Relaxed structures from a DFT study of Ta(OMe)5 adsorbed on bare Cu(111)

They can include metastable forms and reference structures, such as a clean host or a free molecule. Learned potentials proposed many of the starting structures, and made any amorphous part.

A slab (C5Cu108H15O5Ta), relaxed in r2SCAN+rVV10 with the first 54 atoms held:
134
Lattice="13.0813 0 0 -6.5407 11.3288 0 0 0 30" pbc="T T F"
Cu 2.907 0 5
Cu 7.267 0 5
Cu 11.628 0 5
Cu 0.727 1.259 5
Cu 5.087 1.259 5
Cu 9.448 1.259 5
Cu -1.454 2.518 5
Cu 2.907 2.518 5
Cu 7.267 2.518 5
Cu 0.727 3.776 5
Cu 5.087 3.776 5
Cu 9.448 3.776 5
Cu -1.454 5.035 5
Cu 2.907 5.035 5
Cu 7.267 5.035 5
Cu -3.634 6.294 5
Cu 0.727 6.294 5
Cu 5.087 6.294 5
Cu -1.454 7.553 5
Cu 2.907 7.553 5
Cu 7.267 7.553 5
Cu -3.634 8.811 5
Cu 0.727 8.811 5
Cu 5.087 8.811 5
Cu -5.814 10.07 5
Cu -1.454 10.07 5
Cu 2.907 10.07 5
Cu 1.454 0 7.056
Cu 5.814 0 7.056
Cu 10.174 0 7.056
Cu -0.727 1.259 7.056
Cu 3.634 1.259 7.056
Cu 7.994 1.259 7.056
Cu 1.454 2.518 7.056
Cu 5.814 2.518 7.056
Cu 10.174 2.518 7.056
Cu -0.727 3.776 7.056
Cu 3.634 3.776 7.056
Cu 7.994 3.776 7.056
Cu -2.907 5.035 7.056
Cu 1.454 5.035 7.056
Cu 5.814 5.035 7.056
Cu -0.727 6.294 7.056
Cu 3.634 6.294 7.056
Cu 7.994 6.294 7.056
Cu -2.907 7.553 7.056
Cu 1.454 7.553 7.056
Cu 5.814 7.553 7.056
Cu -5.087 8.811 7.056
Cu -0.727 8.811 7.056
Cu 3.634 8.811 7.056
Cu -2.907 10.07 7.056
Cu 1.454 10.07 7.056
Cu 5.814 10.07 7.056
Cu 2.17 1.241 9.086
Cu 6.534 1.247 9.086
Cu 10.897 1.249 9.096
Cu -0.005 2.503 9.092
Cu 4.36 2.51 9.112
Cu 8.721 2.508 9.087
Cu 2.185 3.781 9.134
Cu 10.896 3.766 9.095
Cu -0.006 5.023 9.094
Cu 4.345 5 9.144
Cu 8.689 5.02 9.137
Cu -2.185 6.278 9.092
Cu 2.185 6.27 9.128
Cu 6.545 6.27 9.104
Cu -0.006 7.541 9.091
Cu 4.35 7.545 9.072
Cu 8.717 7.537 9.092
Cu -2.188 8.793 9.097
Cu 2.171 8.8 9.095
Cu 6.529 8.798 9.085
Cu -4.372 10.052 9.094
Cu -0.011 10.057 9.095
Cu 4.349 10.065 9.092
Cu -2.197 11.304 9.084
Cu 2.173 11.319 9.095
Cu 6.532 11.314 9.095
Cu 6.526 3.779 9.158
Cu 0.707 1.234 11.135
Cu 5.079 1.185 11.088
Cu 9.453 1.233 11.138
Cu 2.867 2.46 11.109
Cu 7.298 2.461 11.098
Cu 11.619 2.498 11.141
Cu 0.699 3.755 11.12
Cu 9.448 3.751 11.133
Cu -1.467 5.015 11.138
Cu -3.625 6.287 11.122
Cu 0.694 6.285 11.122
Cu 5.073 6.314 11.077
Cu -1.464 7.535 11.14
Cu 2.899 7.573 11.128
Cu 7.268 7.57 11.103
Cu -3.641 8.795 11.137
Cu 0.715 8.792 11.134
Cu 5.08 8.81 11.11
Cu -1.464 10.035 11.139
Cu 2.898 10.061 11.138
Cu 7.258 10.059 11.138
Cu -3.649 11.295 11.135
Cu 0.724 11.29 11.129
Cu 5.079 11.313 11.135
Cu 5.072 3.705 11.226
Cu 2.897 5.048 11.276
Cu 7.255 5.039 11.294
O 5.04 3.396 13.305
O 3.012 5.182 13.39
O 6.958 5.226 13.413
H 5.523 1.417 13.613
H 5.509 9.063 13.557
H 6.895 2.555 13.71
Ta 4.972 5.348 13.711
H 1.106 4.521 13.801
H 7.905 7.034 13.828
C 5.833 2.413 13.947
H 2.377 3.277 13.92
H 8.912 5.576 13.951
C 2.134 4.327 14.119
C 7.915 5.983 14.142
O 5.054 7.165 14.164
C 5.248 8.511 14.473
H 4.33 8.937 14.886
H 5.691 2.499 15.029
H 2.234 4.523 15.19
H 7.701 5.925 15.215
H 6.066 8.626 15.19
O 4.926 4.851 15.545
H 4.998 6.611 16.631
C 4.892 5.532 16.777
H 3.942 5.332 17.278
H 5.704 5.17 17.412

A slab (C5Cu108H15O5Ta), relaxed in r2SCAN+rVV10 with the first 54 atoms held:
134
Lattice="13.0813 0 0 -6.5407 11.3288 0 0 0 30" pbc="T T F"
Cu 2.907 0 5
Cu 7.267 0 5
Cu 11.628 0 5
Cu 0.727 1.259 5
Cu 5.087 1.259 5
Cu 9.448 1.259 5
Cu -1.454 2.518 5
Cu 2.907 2.518 5
Cu 7.267 2.518 5
Cu 0.727 3.776 5
Cu 5.087 3.776 5
Cu 9.448 3.776 5
Cu -1.454 5.035 5
Cu 2.907 5.035 5
Cu 7.267 5.035 5
Cu -3.634 6.294 5
Cu 0.727 6.294 5
Cu 5.087 6.294 5
Cu -1.454 7.553 5
Cu 2.907 7.553 5
Cu 7.267 7.553 5
Cu -3.634 8.811 5
Cu 0.727 8.811 5
Cu 5.087 8.811 5
Cu -5.814 10.07 5
Cu -1.454 10.07 5
Cu 2.907 10.07 5
Cu 1.454 0 7.056
Cu 5.814 0 7.056
Cu 10.174 0 7.056
Cu -0.727 1.259 7.056
Cu 3.634 1.259 7.056
Cu 7.994 1.259 7.056
Cu 1.454 2.518 7.056
Cu 5.814 2.518 7.056
Cu 10.174 2.518 7.056
Cu -0.727 3.776 7.056
Cu 3.634 3.776 7.056
Cu 7.994 3.776 7.056
Cu -2.907 5.035 7.056
Cu 1.454 5.035 7.056
Cu 5.814 5.035 7.056
Cu -0.727 6.294 7.056
Cu 3.634 6.294 7.056
Cu 7.994 6.294 7.056
Cu -2.907 7.553 7.056
Cu 1.454 7.553 7.056
Cu 5.814 7.553 7.056
Cu -5.087 8.811 7.056
Cu -0.727 8.811 7.056
Cu 3.634 8.811 7.056
Cu -2.907 10.07 7.056
Cu 1.454 10.07 7.056
Cu 5.814 10.07 7.056
Cu 2.172 1.245 9.092
Cu 6.534 1.244 9.096
Cu 10.894 1.246 9.092
Cu 0.002 2.522 9.135
Cu 4.359 2.506 9.088
Cu 8.713 2.496 9.088
Cu -2.179 3.777 9.128
Cu 2.155 3.766 9.124
Cu 6.537 3.761 9.095
Cu 4.353 5.021 9.093
Cu 8.713 5.022 9.09
Cu -2.177 6.269 9.126
Cu 2.171 6.282 9.085
Cu 6.535 6.282 9.095
Cu -0.009 7.54 9.089
Cu 4.354 7.538 9.095
Cu 8.712 7.547 9.088
Cu -2.187 8.794 9.101
Cu 2.172 8.797 9.093
Cu 6.532 8.8 9.097
Cu -4.371 10.059 9.096
Cu -0.01 10.056 9.096
Cu 4.351 10.056 9.096
Cu -2.188 11.317 9.095
Cu 2.172 11.312 9.096
Cu 6.528 11.314 9.091
Cu -0.017 5.005 9.167
Cu 0.722 1.209 11.113
Cu 5.086 1.234 11.138
Cu 9.429 1.232 11.136
Cu 2.93 2.477 11.103
Cu 7.249 2.494 11.139
Cu 11.601 2.466 11.123
Cu 9.4 3.742 11.101
Cu 5.078 3.758 11.134
Cu 2.92 5.039 11.117
Cu 7.242 5.016 11.133
Cu 0.731 6.305 11.13
Cu 5.083 6.278 11.134
Cu 9.398 6.296 11.1
Cu 2.901 7.547 11.124
Cu 7.246 7.54 11.138
Cu -1.454 7.557 11.143
Cu -3.646 8.794 11.135
Cu 0.726 8.805 11.128
Cu 5.075 8.795 11.135
Cu 7.256 10.045 11.14
Cu -1.465 10.059 11.134
Cu 2.898 10.053 11.139
Cu -3.64 11.299 11.135
Cu 0.718 11.31 11.135
Cu 5.075 11.3 11.137
Cu 0.746 3.75 11.279
Cu -1.491 5.028 11.261
O 0.838 3.713 13.332
O -1.659 4.958 13.304
H 9.431 4.538 13.634
H 0.072 9.144 13.557
H 1.702 1.88 13.708
H 2.806 3.273 13.826
H -3.196 6.256 13.81
H 3.066 7.737 13.783
Ta 0.159 5.516 13.915
C 1.787 2.922 14.032
C -2.874 5.223 13.991
H 3.943 6.215 14.038
O -0.53 7.279 14.182
O 1.909 6.114 14.285
C 3.107 6.826 14.394
C -0.138 8.589 14.484
H -0.944 9.106 15.011
H 1.591 2.986 15.106
H -2.72 5.073 15.063
H 0.768 8.593 15.101
H 3.283 7.104 15.438
O -0.19 4.89 15.673
C 0.045 5.556 16.895
H -0.535 6.484 16.941
H 1.108 5.797 17.001
H -0.258 4.903 17.715

A slab (C5Cu108H15O5Ta), relaxed in r2SCAN+rVV10 with the first 54 atoms held:
134
Lattice="13.0813 0 0 -6.5407 11.3288 0 0 0 30" pbc="T T F"
Cu 2.907 0 5
Cu 7.267 0 5
Cu 11.628 0 5
Cu 0.727 1.259 5
Cu 5.087 1.259 5
Cu 9.448 1.259 5
Cu -1.454 2.518 5
Cu 2.907 2.518 5
Cu 7.267 2.518 5
Cu 0.727 3.776 5
Cu 5.087 3.776 5
Cu 9.448 3.776 5
Cu -1.454 5.035 5
Cu 2.907 5.035 5
Cu 7.267 5.035 5
Cu -3.634 6.294 5
Cu 0.727 6.294 5
Cu 5.087 6.294 5
Cu -1.454 7.553 5
Cu 2.907 7.553 5
Cu 7.267 7.553 5
Cu -3.634 8.811 5
Cu 0.727 8.811 5
Cu 5.087 8.811 5
Cu -5.814 10.07 5
Cu -1.454 10.07 5
Cu 2.907 10.07 5
Cu 1.454 0 7.056
Cu 5.814 0 7.056
Cu 10.174 0 7.056
Cu -0.727 1.259 7.056
Cu 3.634 1.259 7.056
Cu 7.994 1.259 7.056
Cu 1.454 2.518 7.056
Cu 5.814 2.518 7.056
Cu 10.174 2.518 7.056
Cu -0.727 3.776 7.056
Cu 3.634 3.776 7.056
Cu 7.994 3.776 7.056
Cu -2.907 5.035 7.056
Cu 1.454 5.035 7.056
Cu 5.814 5.035 7.056
Cu -0.727 6.294 7.056
Cu 3.634 6.294 7.056
Cu 7.994 6.294 7.056
Cu -2.907 7.553 7.056
Cu 1.454 7.553 7.056
Cu 5.814 7.553 7.056
Cu -5.087 8.811 7.056
Cu -0.727 8.811 7.056
Cu 3.634 8.811 7.056
Cu -2.907 10.07 7.056
Cu 1.454 10.07 7.056
Cu 5.814 10.07 7.056
Cu 2.173 1.248 9.097
Cu 10.893 1.243 9.095
Cu 6.525 1.251 9.087
Cu -0.012 2.501 9.089
Cu 4.352 2.505 9.098
Cu 8.709 2.5 9.093
Cu 2.173 3.763 9.092
Cu 6.53 3.761 9.096
Cu 10.892 3.759 9.091
Cu -0.001 5.039 9.128
Cu 4.358 5.023 9.09
Cu 8.709 5.01 9.083
Cu -2.179 6.289 9.113
Cu 2.155 6.283 9.127
Cu 6.535 6.279 9.095
Cu 4.356 7.539 9.091
Cu 8.715 7.541 9.087
Cu -2.183 8.787 9.113
Cu 2.163 8.796 9.111
Cu 6.539 8.8 9.094
Cu -0.001 10.047 9.113
Cu -4.368 10.067 9.086
Cu 4.365 10.055 9.084
Cu -2.185 11.31 9.098
Cu 2.171 11.316 9.087
Cu 6.535 11.318 9.095
Cu -0.008 7.537 9.198
Cu 7.256 0.021 11.101
Cu 0.719 1.234 11.139
Cu 5.075 1.239 11.14
Cu 9.442 1.251 11.13
Cu 2.902 2.487 11.137
Cu 7.253 2.504 11.139
Cu 11.618 2.489 11.138
Cu 0.722 3.724 11.11
Cu 5.08 3.749 11.14
Cu 9.426 3.748 11.134
Cu -1.485 4.977 11.115
Cu 2.923 4.995 11.11
Cu 7.247 5.009 11.135
Cu 5.084 6.268 11.138
Cu 9.394 6.255 11.082
Cu 2.94 7.533 11.115
Cu 7.244 7.533 11.128
Cu -3.68 8.813 11.099
Cu 5.09 8.797 11.134
Cu -1.467 10.057 11.145
Cu 2.934 10.079 11.083
Cu 7.252 10.058 11.139
Cu -3.645 11.311 11.138
Cu 5.086 11.316 11.137
Cu -1.506 7.538 11.238
Cu 0.734 8.832 11.235
Cu 0.726 6.261 11.27
O 0.745 6.23 13.38
O -1.918 7.059 13.381
O 1.371 8.951 13.401
H 9.188 6.574 13.684
H -3.544 8.32 13.694
H 2.778 10.419 13.706
H 1.093 10.99 13.71
H 0.911 4.215 13.786
H 2.439 5.126 13.782
Ta -0.201 7.879 13.895
H -2.128 11.109 13.852
C -3.17 7.334 13.997
C 1.758 10.174 14.016
C 1.382 5.164 14.064
O -1.105 9.438 14.434
C -1.797 10.607 14.77
H 1.289 5.325 15.141
H -3.067 7.305 15.087
H 1.728 10.072 15.107
H -1.146 11.287 15.327
H -2.675 10.367 15.376
O 0.087 7.359 15.692
H -0.751 8.84 16.867
C -0.217 7.89 16.961
H -0.838 7.18 17.512
H 0.71 8.052 17.517

A slab (C5Cu108H15O5Ta), relaxed in r2SCAN+rVV10 with the first 54 atoms held:
134
Lattice="13.0813 0 0 -6.5407 11.3288 0 0 0 30" pbc="T T F"
Cu 2.907 0 5
Cu 7.267 0 5
Cu 11.628 0 5
Cu 0.727 1.259 5
Cu 5.087 1.259 5
Cu 9.448 1.259 5
Cu -1.454 2.518 5
Cu 2.907 2.518 5
Cu 7.267 2.518 5
Cu 0.727 3.776 5
Cu 5.087 3.776 5
Cu 9.448 3.776 5
Cu -1.454 5.035 5
Cu 2.907 5.035 5
Cu 7.267 5.035 5
Cu -3.634 6.294 5
Cu 0.727 6.294 5
Cu 5.087 6.294 5
Cu -1.454 7.553 5
Cu 2.907 7.553 5
Cu 7.267 7.553 5
Cu -3.634 8.811 5
Cu 0.727 8.811 5
Cu 5.087 8.811 5
Cu -5.814 10.07 5
Cu -1.454 10.07 5
Cu 2.907 10.07 5
Cu 1.454 0 7.056
Cu 5.814 0 7.056
Cu 10.174 0 7.056
Cu -0.727 1.259 7.056
Cu 3.634 1.259 7.056
Cu 7.994 1.259 7.056
Cu 1.454 2.518 7.056
Cu 5.814 2.518 7.056
Cu 10.174 2.518 7.056
Cu -0.727 3.776 7.056
Cu 3.634 3.776 7.056
Cu 7.994 3.776 7.056
Cu -2.907 5.035 7.056
Cu 1.454 5.035 7.056
Cu 5.814 5.035 7.056
Cu -0.727 6.294 7.056
Cu 3.634 6.294 7.056
Cu 7.994 6.294 7.056
Cu -2.907 7.553 7.056
Cu 1.454 7.553 7.056
Cu 5.814 7.553 7.056
Cu -5.087 8.811 7.056
Cu -0.727 8.811 7.056
Cu 3.634 8.811 7.056
Cu -2.907 10.07 7.056
Cu 1.454 10.07 7.056
Cu 5.814 10.07 7.056
Cu 2.18 1.249 9.088
Cu 6.533 1.243 9.096
Cu 10.895 1.261 9.13
Cu -0.023 2.505 9.127
Cu 4.356 2.506 9.097
Cu 8.714 2.501 9.089
Cu 2.173 3.764 9.093
Cu 6.534 3.764 9.093
Cu -0.027 5.021 9.134
Cu 4.355 5.021 9.097
Cu 8.713 5.021 9.083
Cu -2.183 6.264 9.123
Cu 2.175 6.278 9.092
Cu 6.532 6.284 9.095
Cu -0.006 7.54 9.092
Cu 4.35 7.537 9.096
Cu 8.713 7.541 9.092
Cu -2.192 8.803 9.088
Cu 2.171 8.796 9.096
Cu 6.53 8.799 9.095
Cu -4.367 10.061 9.095
Cu -0.007 10.055 9.094
Cu 4.346 10.051 9.086
Cu -2.186 11.317 9.097
Cu 2.176 11.32 9.106
Cu 6.531 11.316 9.089
Cu -2.167 3.763 9.16
Cu 0.749 1.217 11.098
Cu 5.075 1.24 11.137
Cu 2.908 2.494 11.137
Cu 7.238 2.503 11.124
Cu 0.758 3.761 11.123
Cu 5.073 3.758 11.138
Cu 9.413 3.756 11.116
Cu 2.906 5.021 11.139
Cu 7.243 5.015 11.123
Cu 0.737 6.296 11.117
Cu 5.074 6.273 11.136
Cu 9.401 6.287 11.113
Cu 2.9 7.536 11.142
Cu 7.248 7.537 11.136
Cu -1.461 7.572 11.102
Cu -3.647 8.794 11.133
Cu 0.721 8.801 11.138
Cu 5.073 8.779 11.135
Cu 2.892 10.049 11.136
Cu 7.264 10.038 11.13
Cu -1.465 10.06 11.136
Cu -3.637 11.305 11.141
Cu 0.707 11.305 11.134
Cu 5.077 11.264 11.095
Cu 9.409 1.242 11.16
Cu 11.625 2.473 11.261
Cu -1.473 5.04 11.274
O -1.268 2.305 13.302
O -1.532 5.124 13.304
H 11.404 0.29 13.592
H -2.071 7.101 13.637
H 0.042 0.764 13.7
H 6.937 5.025 13.756
C 12.099 1.068 13.937
H 7.209 2.391 13.851
Ta 10.355 3.576 13.854
H -0.35 6.714 13.879
O 9.238 2.021 14.022
C -1.37 6.343 14.015
H 7.675 0.69 14.054
O 8.914 4.72 14.224
H 7.839 6.462 14.28
C 7.909 1.715 14.359
C 7.709 5.389 14.447
H 11.986 1.171 15.02
H -1.569 6.184 15.078
H 0.082 3.561 15.207
H 7.768 1.808 15.441
H 7.376 5.219 15.476
O -1.958 3.633 15.587
C -0.619 3.671 16.04
H -0.431 4.624 16.541
H -0.457 2.863 16.758

A slab (C5Cu108H15O5Ta), relaxed in rev-vdW-DF2 with the first 54 atoms held:
134
Lattice="13.2553 0 0 -6.6277 11.4794 0 0 0 30.399" pbc="T T F"
Cu 2.946 0 5.066
Cu 7.364 0 5.066
Cu 11.783 0 5.066
Cu 0.737 1.276 5.066
Cu 5.155 1.276 5.066
Cu 9.574 1.276 5.066
Cu -1.473 2.551 5.066
Cu 2.946 2.551 5.066
Cu 7.364 2.551 5.066
Cu 0.737 3.826 5.066
Cu 5.155 3.826 5.066
Cu 9.574 3.826 5.066
Cu -1.473 5.102 5.066
Cu 2.946 5.102 5.066
Cu 7.364 5.102 5.066
Cu -3.682 6.378 5.066
Cu 0.737 6.378 5.066
Cu 5.155 6.378 5.066
Cu -1.473 7.654 5.066
Cu 2.946 7.654 5.066
Cu 7.364 7.654 5.066
Cu -3.682 8.928 5.066
Cu 0.737 8.928 5.066
Cu 5.155 8.928 5.066
Cu -5.891 10.204 5.066
Cu -1.473 10.204 5.066
Cu 2.946 10.204 5.066
Cu 1.473 0 7.15
Cu 5.891 0 7.15
Cu 10.309 0 7.15
Cu -0.737 1.276 7.15
Cu 3.682 1.276 7.15
Cu 8.1 1.276 7.15
Cu 1.473 2.551 7.15
Cu 5.891 2.551 7.15
Cu 10.309 2.551 7.15
Cu -0.737 3.826 7.15
Cu 3.682 3.826 7.15
Cu 8.1 3.826 7.15
Cu -2.946 5.102 7.15
Cu 1.473 5.102 7.15
Cu 5.891 5.102 7.15
Cu -0.737 6.378 7.15
Cu 3.682 6.378 7.15
Cu 8.1 6.378 7.15
Cu -2.946 7.654 7.15
Cu 1.473 7.654 7.15
Cu 5.891 7.654 7.15
Cu -5.155 8.928 7.15
Cu -0.737 8.928 7.15
Cu 3.682 8.928 7.15
Cu -2.946 10.204 7.15
Cu 1.473 10.204 7.15
Cu 5.891 10.204 7.15
Cu 2.197 1.254 9.205
Cu 6.619 1.259 9.203
Cu 11.039 1.262 9.215
Cu -0.007 2.532 9.21
Cu 4.416 2.541 9.232
Cu 8.835 2.537 9.205
Cu 11.039 3.812 9.214
Cu -0.008 5.086 9.212
Cu 2.213 6.348 9.246
Cu 6.628 6.348 9.225
Cu -2.216 6.357 9.21
Cu -0.008 7.637 9.211
Cu 4.407 7.637 9.194
Cu 8.831 7.633 9.21
Cu -2.22 8.905 9.216
Cu 2.199 8.912 9.213
Cu 6.615 8.911 9.202
Cu -4.431 10.182 9.214
Cu -0.013 10.186 9.214
Cu 4.404 10.194 9.21
Cu -2.228 11.449 9.202
Cu 2.2 11.465 9.214
Cu 6.617 11.461 9.215
Cu 2.213 3.828 9.253
Cu 6.61 3.825 9.277
Cu 4.402 5.063 9.268
Cu 8.801 5.082 9.255
Cu 5.143 1.194 11.23
Cu 7.391 2.486 11.241
Cu 5.142 6.385 11.242
Cu 0.714 1.245 11.286
Cu 9.575 1.243 11.288
Cu 2.904 2.488 11.257
Cu 11.77 2.525 11.29
Cu 0.708 3.799 11.266
Cu 9.57 3.794 11.281
Cu -1.489 5.074 11.288
Cu 0.703 6.36 11.27
Cu 9.577 6.361 11.266
Cu -1.487 7.627 11.289
Cu 2.934 7.665 11.275
Cu 7.36 7.661 11.25
Cu -3.694 8.904 11.287
Cu 0.722 8.901 11.284
Cu 5.144 8.92 11.252
Cu -1.487 10.161 11.288
Cu 2.933 10.187 11.287
Cu 7.35 10.185 11.287
Cu -3.7 11.439 11.285
Cu 0.73 11.434 11.279
Cu 5.143 11.456 11.284
Cu 5.138 3.747 11.382
Cu 2.937 5.108 11.425
Cu 7.347 5.094 11.443
O 5.104 3.437 13.521
O 3.094 5.266 13.588
O 7.055 5.263 13.613
H 5.732 9.102 13.731
H 5.567 1.438 13.808
H 6.956 2.573 13.943
Ta 5.064 5.394 13.919
H 1.16 4.649 13.996
H 2.415 3.372 14.148
H 9.037 5.588 14.111
H 8.024 7.063 14.07
C 5.881 2.434 14.162
C 2.189 4.438 14.326
C 8.039 5.993 14.344
O 5.158 7.229 14.35
C 5.361 8.584 14.637
H 4.412 9.052 14.944
H 5.722 2.508 15.251
H 2.284 4.653 15.403
H 7.854 5.893 15.428
H 6.111 8.703 15.437
O 5.021 4.913 15.765
H 5.034 6.684 16.86
C 5.003 5.592 17.006
H 4.086 5.327 17.554
H 5.872 5.28 17.605

A slab (C5Cu108H15O5Ta), relaxed in vdW-DF2 with the first 54 atoms held:
134
Lattice="13.7917 0 0 -6.8958 11.9439 0 0 0 31.629" pbc="T T F"
Cu 3.065 0 5.271
Cu 7.662 0 5.271
Cu 12.259 0 5.271
Cu 0.766 1.327 5.271
Cu 5.363 1.327 5.271
Cu 9.961 1.327 5.271
Cu -1.533 2.655 5.271
Cu 3.065 2.655 5.271
Cu 7.662 2.655 5.271
Cu 0.767 3.981 5.271
Cu 5.363 3.981 5.271
Cu 9.961 3.981 5.271
Cu -1.533 5.308 5.271
Cu 3.065 5.308 5.271
Cu 7.662 5.308 5.271
Cu -3.831 6.636 5.271
Cu 0.766 6.636 5.271
Cu 5.363 6.636 5.271
Cu -1.533 7.963 5.271
Cu 3.065 7.963 5.271
Cu 7.662 7.963 5.271
Cu -3.831 9.289 5.271
Cu 0.767 9.289 5.271
Cu 5.363 9.289 5.271
Cu -6.13 10.617 5.271
Cu -1.533 10.617 5.271
Cu 3.065 10.617 5.271
Cu 1.533 0 7.439
Cu 6.13 0 7.439
Cu 10.726 0 7.439
Cu -0.766 1.327 7.439
Cu 3.831 1.327 7.439
Cu 8.428 1.327 7.439
Cu 1.533 2.655 7.439
Cu 6.13 2.655 7.439
Cu 10.726 2.655 7.439
Cu -0.766 3.981 7.439
Cu 3.831 3.981 7.439
Cu 8.428 3.981 7.439
Cu -3.065 5.308 7.439
Cu 1.533 5.308 7.439
Cu 6.13 5.308 7.439
Cu -0.767 6.636 7.439
Cu 3.831 6.636 7.439
Cu 8.428 6.636 7.439
Cu -3.065 7.963 7.439
Cu 1.533 7.963 7.439
Cu 6.13 7.963 7.439
Cu -5.363 9.289 7.439
Cu -0.767 9.289 7.439
Cu 3.831 9.289 7.439
Cu -3.065 10.617 7.439
Cu 1.533 10.617 7.439
Cu 6.13 10.617 7.439
Cu 2.281 1.297 9.588
Cu 6.88 1.298 9.589
Cu 11.477 1.299 9.59
Cu -0.016 2.625 9.588
Cu 4.582 2.624 9.586
Cu 9.18 2.626 9.589
Cu 2.283 3.954 9.59
Cu 6.881 3.952 9.587
Cu 11.478 3.953 9.59
Cu -0.017 5.282 9.588
Cu 4.58 5.28 9.586
Cu 9.18 5.28 9.589
Cu -2.313 6.608 9.588
Cu 2.282 6.608 9.59
Cu 6.881 6.606 9.589
Cu -0.016 7.936 9.59
Cu 4.58 7.936 9.589
Cu 9.18 7.935 9.588
Cu -2.314 9.262 9.59
Cu 2.282 9.263 9.589
Cu 6.879 9.263 9.588
Cu -4.614 10.589 9.59
Cu -0.016 10.589 9.59
Cu 4.58 10.59 9.589
Cu -2.316 11.914 9.589
Cu 2.282 11.917 9.589
Cu 6.879 11.915 9.589
Cu 0.742 1.284 11.748
Cu 5.339 1.284 11.748
Cu 3.043 2.608 11.739
Cu 7.641 2.61 11.746
Cu 0.739 3.94 11.739
Cu 5.338 3.94 11.738
Cu 7.639 5.26 11.745
Cu 0.741 6.595 11.749
Cu 5.337 6.591 11.74
Cu 9.94 6.592 11.744
Cu 3.037 7.923 11.745
Cu 7.639 7.922 11.739
Cu -3.854 9.248 11.749
Cu 5.338 9.249 11.747
Cu 3.04 10.577 11.748
Cu 9.937 1.285 11.752
Cu 12.236 2.611 11.751
Cu 9.938 3.939 11.752
Cu -1.556 5.267 11.751
Cu 3.045 5.272 11.75
Cu -1.557 7.921 11.751
Cu 0.741 9.249 11.751
Cu -1.557 10.576 11.752
Cu 7.637 10.575 11.751
Cu -3.856 11.901 11.752
Cu 0.742 11.902 11.751
Cu 5.339 11.901 11.752
H 7.511 7.327 14.282
H 1.537 4.171 14.645
H 5.557 2.064 14.718
H 3.014 3.177 14.727
H 4.645 8.717 14.72
H 3.032 7.988 14.924
H 6.996 3.089 14.966
C 2.419 3.935 15.246
C 7.391 7.031 15.331
O 3.177 5.146 15.434
O 6.587 5.842 15.404
C 6.154 2.598 15.467
C 3.908 8.375 15.458
H 8.381 6.819 15.746
H 6.933 7.858 15.881
O 5.355 3.566 16.136
H 3.608 9.228 16.072
H 6.536 1.875 16.193
H 2.096 3.532 16.211
Ta 4.897 5.446 16.339
O 4.462 7.357 16.285
O 4.882 5.414 18.265
H 4.426 7.353 18.896
C 4.644 6.369 19.318
H 3.799 6.028 19.917
H 5.533 6.426 19.949

The free adsorbate (C5H15O5Ta), relaxed in rev-vdW-DF2:
26
C5H15O5Ta
Ta 0.159 0.109 0.327
C 2.946 -1.379 0.378
O 1.764 -0.8 0.859
H 3.75 -1.263 1.123
H 3.251 -0.887 -0.562
H 2.807 -2.457 0.184
C -0.484 -2.876 0.749
O -0.821 -1.551 0.388
H -1.275 -3.289 1.394
H 0.474 -2.911 1.293
H -0.407 -3.505 -0.153
C 0.844 1.47 -2.36
O 1.137 0.657 -1.242
H 0.873 0.864 -3.28
H -0.152 1.935 -2.267
H 1.601 2.266 -2.444
C -2.567 0.489 -1.212
O -1.452 0.852 -0.443
H -3.422 1.142 -0.971
H -2.845 -0.559 -1.001
H -2.353 0.585 -2.291
C -0.804 2.262 2.324
O 0.075 1.269 1.832
H -0.248 3.199 2.478
H -1.626 2.44 1.611
H -1.224 1.938 3.288

The free adsorbate (C5H15O5Ta), relaxed in vdW-DF2:
26
C5H15O5Ta
Ta 0.158 0.11 0.326
C 2.992 -1.387 0.396
O 1.789 -0.799 0.882
H 3.786 -1.251 1.134
H 3.283 -0.909 -0.545
H 2.851 -2.459 0.224
C -0.484 -2.925 0.749
O -0.833 -1.579 0.382
H -1.288 -3.34 1.36
H 0.45 -2.948 1.315
H -0.376 -3.533 -0.154
C 0.85 1.48 -2.414
O 1.151 0.665 -1.269
H 0.84 0.855 -3.311
H -0.121 1.97 -2.302
H 1.627 2.24 -2.521
C -2.612 0.506 -1.226
O -1.481 0.876 -0.44
H -3.456 1.156 -0.98
H -2.883 -0.534 -1.019
H -2.389 0.61 -2.293
C -0.817 2.288 2.362
O 0.081 1.283 1.859
H -0.261 3.215 2.515
H -1.631 2.459 1.654
H -1.226 1.953 3.318
